Relaxed crystal structures

Tm2AlTe (Cmcm), relaxed in r2SCAN:
{"group": "Cmcm", "cell": {"a": 4.335, "b": 23.088, "c": 4.139}, "sites": [["Tm", "4c", 0, 0.0622, 0.25], ["Tm", "4c", 0, 0.3331, 0.25], ["Al", "4c", 0, 0.4628, 0.25], ["Te", "4c", 0, 0.1944, 0.25]]}

Tm2AlC (P63/mmc), relaxed in r2SCAN:
{"group": "P6_3/mmc", "cell": {"a": 3.495, "c": 15.694}, "sites": [["Tm", "4f", "1/3", "2/3", 0.5846], ["Al", "2c", "1/3", "2/3", 0.25], ["C", "2a", 0, 0, 0]]}
